Relaxed structures: Fd-3m LaNi2(111) on P63/mmc Ti(0001)

1 cell of LaNi2(111) on 3 of Ti(0001), with [1-10] along [1-100]; the film is strained by −1.4% and −1.4% in the plane and +1.6% along its normal. The learned potential PET-MAD placed the film on the substrate, for up to three pairs of terminations. DFT then relaxed up to 6 Å on each side of the interface, with the rest of the substrate held and the rest of the film rigid, and the same atoms of each slab alone.

The strained slab of Fd-3m LaNi2(111) alone (6 La and 12 Ni atoms), relaxed in r2SCAN+rVV10:
18
Lattice="0 5.0749 0 -4.395 -2.5375 0 0 0 25.6" pbc="T T F"
La -2.969 1.674 6.741
Ni -1.505 4.202 6.935
Ni -3.005 -0.867 8.736
Ni -0.751 0.433 8.737
Ni -0.749 2.906 8.736
La -2.964 1.672 10.162
Ni -0.032 1.675 10.848
La -1.493 -0.856 11.36
Ni -3.697 0.401 12.939
Ni -1.5 1.674 12.942
Ni -3.692 2.941 12.942
La -1.496 -0.864 14.512
Ni -2.96 1.672 15.033
La -0.03 1.673 15.595
Ni -2.229 0.422 17.173
Ni -2.229 2.929 17.169
Ni -0.009 4.211 17.174
La -0.019 1.679 18.723

The interface (6 La, 12 Ni and 15 Ti atoms), relaxed in r2SCAN+rVV10:
33
Lattice="0 5.0749 0 -4.395 -2.5375 0 0 0 35.84" pbc="T T F"
Ti -2.939 -1.69 6.702
Ti -1.474 0.847 6.702
Ti -0.009 3.385 6.702
Ti -2.93 1.691 8.873
Ti 0 1.691 8.873
Ti -1.465 4.228 8.873
Ti -2.93 -1.692 11.232
Ti -1.465 0.846 11.232
Ti 0 3.383 11.232
Ti -1.663 -0.728 13.508
Ti -0.025 1.461 13.515
Ti -2.737 1.796 13.534
Ti -0.014 3.379 15.2
Ti -1.418 0.841 16.073
Ti -2.878 3.399 16.248
La -4.324 0.849 17.681
Ni -2.155 -0.386 18.758
Ni -0.027 0.856 18.766
Ni -2.166 2.1 18.772
La -0.028 3.4 20.648
Ni -1.483 0.863 20.991
La -2.95 -1.667 21.506
Ni -0.754 2.125 23.149
Ni -0.748 -0.41 23.153
Ni -2.952 0.86 23.153
La -2.946 -1.68 24.738
Ni -0.017 3.393 25.218
La -1.481 0.856 25.884
Ni -3.705 -0.373 27.336
Ni -3.705 2.088 27.337
Ni -1.438 3.394 27.333
Ni -2.939 -1.676 29.131
La -1.494 0.864 29.212

The strained slab of Fd-3m LaNi2(111) alone (6 La and 12 Ni atoms), relaxed in r2SCAN+rVV10:
18
Lattice="0 5.0749 0 -4.395 -2.5375 0 0 0 25.6" pbc="T T F"
La -0.467 3.957 6.817
Ni -2.35 -0.293 8.43
Ni -0.134 0.976 8.428
Ni -2.325 2.211 8.442
La -0.061 3.408 9.977
Ni -1.521 0.873 10.567
La -2.975 -1.666 11.116
Ni -0.784 -0.393 12.68
Ni -2.987 0.877 12.68
Ni -0.789 2.142 12.676
La -2.981 -1.663 14.265
Ni -0.052 3.41 14.745
La -1.516 0.873 15.411
Ni -3.74 -0.356 16.863
Ni -3.74 2.105 16.864
Ni -1.474 3.411 16.86
Ni -2.975 -1.659 18.658
La -1.529 0.881 18.739
